Relaxed structures from a DFT study of O3 adsorbed on α-quartz SiO2(0001) with 9.7 geminal silanols per nm²

They can include metastable forms and reference structures, such as a clean host or a free molecule. Learned potentials proposed many of the starting structures, and made any amorphous part.

A slab (H28O87Si35), relaxed in r2SCAN+rVV10 with the first 56 atoms held:
150
Lattice="12.8783 0 0 -6.4392 11.153 0 0 0 26" pbc="T T F"
O 4.898 0.035 5
H 0.004 0.703 5.009
O 0.299 1.628 5
H 8.283 2.296 5.009
O 8.578 3.221 5
H 3.683 3.89 5.009
O 3.978 4.815 5
H -0.916 5.483 5.009
O -0.621 6.408 5
H 7.363 7.076 5.009
O 7.658 8.001 5
H 2.764 8.669 5.009
O 3.058 9.595 5
H -1.836 10.263 5.009
H 6.634 0.006 5.192
H 2.035 1.599 5.192
H 10.314 3.192 5.192
H 5.714 4.786 5.192
H 1.115 6.379 5.192
H -3.485 7.972 5.192
H 4.794 9.565 5.192
O 7.541 0.274 5.441
O 2.942 1.867 5.441
O -1.658 3.46 5.441
O 6.621 5.053 5.441
O 2.022 6.647 5.441
O -2.578 8.24 5.441
O 5.701 9.833 5.441
Si 4.106 0.968 6.098
Si -0.493 2.562 6.098
Si 7.786 4.155 6.098
Si 3.187 5.748 6.098
Si -1.413 7.341 6.098
Si 6.866 8.935 6.098
Si 2.267 10.528 6.098
O 9.677 0.513 6.697
O 5.077 2.107 6.697
O 0.478 3.7 6.697
O 8.757 5.293 6.697
O 4.157 6.887 6.697
O -0.442 8.48 6.697
O -5.042 10.073 6.697
O -0.869 1.538 7.291
O 7.41 3.131 7.291
O 2.81 4.724 7.291
O -1.789 6.317 7.291
O 6.49 7.911 7.291
O 1.891 9.504 7.291
O -2.709 11.097 7.291
Si 10.744 0.739 7.89
Si 6.144 2.333 7.89
Si 1.545 3.926 7.89
Si -3.054 5.519 7.89
Si 5.224 7.113 7.89
Si 0.625 8.706 7.89
Si -3.974 10.299 7.89
O 6.617 0.914 8.485
O 2.023 2.509 8.489
O 10.307 4.097 8.472
O 5.693 5.692 8.488
O 1.1 7.292 8.499
O -3.505 8.877 8.485
O 4.776 10.47 8.48
O 10.059 1.569 9.092
O 5.467 3.166 9.099
O 0.864 4.764 9.092
O 9.146 6.349 9.097
O 4.542 7.945 9.095
O -0.058 9.548 9.093
O -4.645 11.138 9.098
Si 1.755 1.479 9.705
Si 10.019 3.067 9.682
Si 5.42 4.66 9.701
Si 0.828 6.253 9.707
Si -3.776 7.845 9.698
Si 4.501 9.44 9.693
Si -0.091 11.041 9.704
O 8.558 3.291 10.33
O 4.909 0.118 10.4
O 0.297 1.69 10.372
O 3.966 4.86 10.374
O -0.628 6.463 10.377
O 7.645 8.046 10.364
O 3.05 9.646 10.371
O 7.497 0.125 10.818
O 2.893 1.72 10.829
O -1.733 3.294 10.816
O 6.556 4.898 10.828
O 1.966 6.476 10.836
O -2.635 8.083 10.819
O 5.644 9.68 10.81
Si 4.184 1.042 11.515
Si -0.424 2.629 11.474
Si 7.87 4.217 11.461
Si 3.259 5.781 11.501
Si -1.338 7.402 11.487
Si 6.94 8.992 11.471
Si 2.35 10.588 11.483
O 9.865 0.524 11.988
O 0.618 3.753 11.968
O 8.939 5.311 11.967
O 4.332 6.87 12.015
O -0.269 8.497 11.993
O -4.864 10.084 11.968
O 5.231 2.135 12.071
O 3.715 0.182 12.8
O -0.854 1.794 12.791
O 7.458 3.358 12.764
O 2.81 4.934 12.803
O -1.789 6.572 12.798
O 6.488 8.174 12.787
O 1.899 9.758 12.794
Si 10.779 0.883 13.278
Si 6.219 2.476 13.31
Si 1.531 4.063 13.274
Si -3.04 5.661 13.272
Si 5.253 7.258 13.291
Si 0.65 8.852 13.281
Si -3.965 10.418 13.277
O 6.951 1.207 13.996
O 2.169 2.763 13.981
O -2.3 4.41 13.982
O 6.023 6.037 14.018
O 1.388 7.604 13.996
O -3.222 9.165 13.976
O 5.085 10.783 13.984
H 1.73 1.899 14.095
H 6.535 0.338 14.172
H 10.17 3.542 14.173
H 5.652 5.149 14.207
H 0.983 6.729 14.17
H -3.631 8.297 14.166
H 4.673 9.915 14.173
O 1.52 0.127 14.293
H 8.903 1.566 14.288
O 9.856 1.769 14.297
H -0.319 4.803 14.29
O 0.634 4.998 14.278
H 7.949 6.359 14.264
O 8.906 6.548 14.28
H 3.372 7.967 14.281
O 4.326 8.161 14.294
H -1.221 9.57 14.294
O -0.266 9.758 14.292
H -5.872 11.073 14.257
O 5.435 3.446 14.367
H 4.611 3.127 14.761
O 4.225 0.789 15.539
O 3.491 1.3 16.427
O 3.448 2.554 16.492

A slab (H28O87Si35), relaxed in r2SCAN+rVV10 with the first 56 atoms held:
150
Lattice="12.8783 0 0 -6.4392 11.153 0 0 0 26" pbc="T T F"
O 4.898 0.035 5
H 0.004 0.703 5.009
O 0.299 1.628 5
H 8.283 2.296 5.009
O 8.578 3.221 5
H 3.683 3.89 5.009
O 3.978 4.815 5
H -0.916 5.483 5.009
O -0.621 6.408 5
H 7.363 7.076 5.009
O 7.658 8.001 5
H 2.764 8.669 5.009
O 3.058 9.595 5
H -1.836 10.263 5.009
H 6.634 0.006 5.192
H 2.035 1.599 5.192
H 10.314 3.192 5.192
H 5.714 4.786 5.192
H 1.115 6.379 5.192
H -3.485 7.972 5.192
H 4.794 9.565 5.192
O 7.541 0.274 5.441
O 2.942 1.867 5.441
O -1.658 3.46 5.441
O 6.621 5.053 5.441
O 2.022 6.647 5.441
O -2.578 8.24 5.441
O 5.701 9.833 5.441
Si 4.106 0.968 6.098
Si -0.493 2.562 6.098
Si 7.786 4.155 6.098
Si 3.187 5.748 6.098
Si -1.413 7.341 6.098
Si 6.866 8.935 6.098
Si 2.267 10.528 6.098
O 9.677 0.513 6.697
O 5.077 2.107 6.697
O 0.478 3.7 6.697
O 8.757 5.293 6.697
O 4.157 6.887 6.697
O -0.442 8.48 6.697
O -5.042 10.073 6.697
O -0.869 1.538 7.291
O 7.41 3.131 7.291
O 2.81 4.724 7.291
O -1.789 6.317 7.291
O 6.49 7.911 7.291
O 1.891 9.504 7.291
O -2.709 11.097 7.291
Si 10.744 0.739 7.89
Si 6.144 2.333 7.89
Si 1.545 3.926 7.89
Si -3.054 5.519 7.89
Si 5.224 7.113 7.89
Si 0.625 8.706 7.89
Si -3.974 10.299 7.89
O 6.614 0.912 8.483
O 2.017 2.506 8.486
O 10.298 4.099 8.485
O 5.702 5.694 8.483
O 1.098 7.287 8.486
O -3.503 8.879 8.487
O 4.778 10.473 8.486
O 10.064 1.573 9.094
O 5.468 3.168 9.096
O 0.867 4.762 9.096
O 9.146 6.353 9.095
O 4.545 7.946 9.096
O -0.054 9.541 9.095
O -4.652 11.135 9.095
Si 1.747 1.475 9.7
Si 10.024 3.068 9.697
Si 5.43 4.664 9.697
Si 0.829 6.256 9.701
Si -3.773 7.847 9.7
Si 4.506 9.441 9.699
Si -0.093 11.036 9.698
O 4.896 0.093 10.379
O 0.295 1.684 10.377
O 8.571 3.278 10.37
O 3.977 4.877 10.368
O -0.623 6.464 10.377
O 7.652 8.052 10.376
O 3.054 9.65 10.374
O 7.491 0.124 10.814
O 2.888 1.712 10.821
O -1.714 3.301 10.82
O 6.569 4.9 10.82
O 1.971 6.493 10.82
O -2.631 8.084 10.82
O 5.648 9.675 10.82
Si 4.186 1.032 11.489
Si -0.416 2.622 11.486
Si 7.868 4.217 11.483
Si 3.268 5.808 11.484
Si -1.331 7.406 11.486
Si 6.945 8.992 11.486
Si 2.348 10.595 11.481
O 9.859 0.535 11.985
O 5.251 2.129 11.999
O 0.646 3.722 11.994
O 8.94 5.31 11.988
O 4.335 6.899 12.003
O -0.264 8.505 11.988
O -4.862 10.087 11.988
O 3.736 0.199 12.799
O -0.861 1.792 12.8
O 7.422 3.384 12.795
O 2.819 4.959 12.782
O -1.779 6.577 12.799
O 6.496 8.166 12.8
O 1.895 9.772 12.796
Si 10.766 0.887 13.282
Si 6.173 2.482 13.286
Si 1.57 4.065 13.282
Si -3.028 5.669 13.282
Si 5.248 7.261 13.294
Si 0.652 8.858 13.28
Si -3.952 10.444 13.282
O 6.914 1.228 13.991
O 2.301 2.812 13.997
O -2.287 4.42 13.995
O 5.994 6.014 14.007
O 1.406 7.61 13.977
O -3.211 9.195 13.996
O 5.064 10.79 13.995
H 6.504 0.361 14.182
H 1.892 1.941 14.175
H 10.182 3.551 14.181
H 5.587 5.147 14.206
H 0.999 6.756 14.214
H -3.62 8.326 14.182
H 4.655 9.92 14.181
O 1.559 0.186 14.291
H 8.888 1.591 14.282
O 9.842 1.787 14.29
H 4.311 3.206 14.317
O 5.268 3.384 14.306
H -0.303 4.774 14.289
O 0.654 4.956 14.308
H 7.969 6.369 14.282
O 8.924 6.564 14.29
H 3.385 7.939 14.332
O 4.332 8.167 14.301
H -1.227 9.553 14.285
O -0.273 9.747 14.296
H -5.834 11.144 14.279
O 3.249 5.46 15.637
O 2.555 5.28 16.678
O 1.65 6.108 16.927

A slab (H28O87Si35), relaxed in r2SCAN+rVV10 with the first 56 atoms held:
150
Lattice="12.8783 0 0 -6.4392 11.153 0 0 0 26" pbc="T T F"
O 4.898 0.035 5
H 0.004 0.703 5.009
O 0.299 1.628 5
H 8.283 2.296 5.009
O 8.578 3.221 5
H 3.683 3.89 5.009
O 3.978 4.815 5
H -0.916 5.483 5.009
O -0.621 6.408 5
H 7.363 7.076 5.009
O 7.658 8.001 5
H 2.764 8.669 5.009
O 3.058 9.595 5
H -1.836 10.263 5.009
H 6.634 0.006 5.192
H 2.035 1.599 5.192
H 10.314 3.192 5.192
H 5.714 4.786 5.192
H 1.115 6.379 5.192
H -3.485 7.972 5.192
H 4.794 9.565 5.192
O 7.541 0.274 5.441
O 2.942 1.867 5.441
O -1.658 3.46 5.441
O 6.621 5.053 5.441
O 2.022 6.647 5.441
O -2.578 8.24 5.441
O 5.701 9.833 5.441
Si 4.106 0.968 6.098
Si -0.493 2.562 6.098
Si 7.786 4.155 6.098
Si 3.187 5.748 6.098
Si -1.413 7.341 6.098
Si 6.866 8.935 6.098
Si 2.267 10.528 6.098
O 9.677 0.513 6.697
O 5.077 2.107 6.697
O 0.478 3.7 6.697
O 8.757 5.293 6.697
O 4.157 6.887 6.697
O -0.442 8.48 6.697
O -5.042 10.073 6.697
O -0.869 1.538 7.291
O 7.41 3.131 7.291
O 2.81 4.724 7.291
O -1.789 6.317 7.291
O 6.49 7.911 7.291
O 1.891 9.504 7.291
O -2.709 11.097 7.291
Si 10.744 0.739 7.89
Si 6.144 2.333 7.89
Si 1.545 3.926 7.89
Si -3.054 5.519 7.89
Si 5.224 7.113 7.89
Si 0.625 8.706 7.89
Si -3.974 10.299 7.89
O 6.616 0.913 8.486
O 2.017 2.506 8.486
O 10.301 4.099 8.481
O 5.699 5.693 8.484
O 1.096 7.286 8.485
O -3.503 8.879 8.485
O 4.777 10.472 8.485
O 10.063 1.572 9.093
O 5.466 3.168 9.095
O 0.868 4.761 9.096
O 9.146 6.353 9.096
O 4.546 7.946 9.096
O -0.055 9.543 9.095
O -4.65 11.134 9.096
Si 1.748 1.475 9.701
Si 10.023 3.068 9.693
Si 5.426 4.663 9.698
Si 0.828 6.255 9.7
Si -3.772 7.847 9.699
Si 4.507 9.441 9.699
Si -0.093 11.036 9.702
O 4.899 0.099 10.385
O 0.293 1.68 10.373
O 8.569 3.281 10.359
O 3.973 4.874 10.369
O -0.624 6.461 10.376
O 7.654 8.054 10.376
O 3.055 9.647 10.375
O 7.492 0.118 10.818
O 2.888 1.714 10.822
O -1.718 3.299 10.819
O 6.565 4.898 10.821
O 1.972 6.498 10.816
O -2.628 8.085 10.817
O 5.65 9.678 10.817
Si 4.186 1.038 11.495
Si -0.418 2.619 11.482
Si 7.868 4.217 11.477
Si 3.266 5.809 11.484
Si -1.331 7.403 11.484
Si 6.947 8.997 11.484
Si 2.348 10.588 11.485
O 9.858 0.529 11.989
O 5.246 2.137 12.01
O 0.646 3.72 11.983
O 8.938 5.313 11.98
O 4.337 6.896 12.001
O -0.261 8.497 11.989
O -4.862 10.092 11.987
O 3.734 0.204 12.803
O -0.861 1.791 12.797
O 7.434 3.377 12.787
O 2.807 4.969 12.784
O -1.783 6.576 12.798
O 6.495 8.171 12.798
O 1.899 9.758 12.798
Si 10.768 0.885 13.284
Si 6.185 2.48 13.288
Si 1.557 4.073 13.276
Si -3.034 5.669 13.278
Si 5.252 7.259 13.29
Si 0.651 8.851 13.283
Si -3.955 10.448 13.284
O 6.924 1.217 13.979
O 2.278 2.825 14.008
O -2.293 4.418 13.988
O 6.006 6.016 14
O 1.391 7.602 13.996
O -3.214 9.198 13.995
O 5.068 10.788 13.996
H 6.51 0.352 14.172
H 1.87 1.954 14.189
H 10.177 3.55 14.177
H 5.601 5.151 14.211
H 0.982 6.735 14.188
H -3.624 8.329 14.181
H 4.659 9.919 14.184
O 1.555 0.188 14.292
H 8.891 1.587 14.283
O 9.845 1.784 14.292
O 5.315 3.393 14.325
H -0.327 4.781 14.26
O 0.629 4.968 14.289
H 7.962 6.368 14.275
O 8.917 6.563 14.286
H 3.382 7.942 14.32
O 4.332 8.157 14.301
H -1.228 9.556 14.282
O -0.274 9.749 14.292
H -5.837 11.141 14.283
H 4.366 3.208 14.414
O 3.286 5.347 15.696
O 2.771 4.694 16.647
O 3.11 3.495 16.783
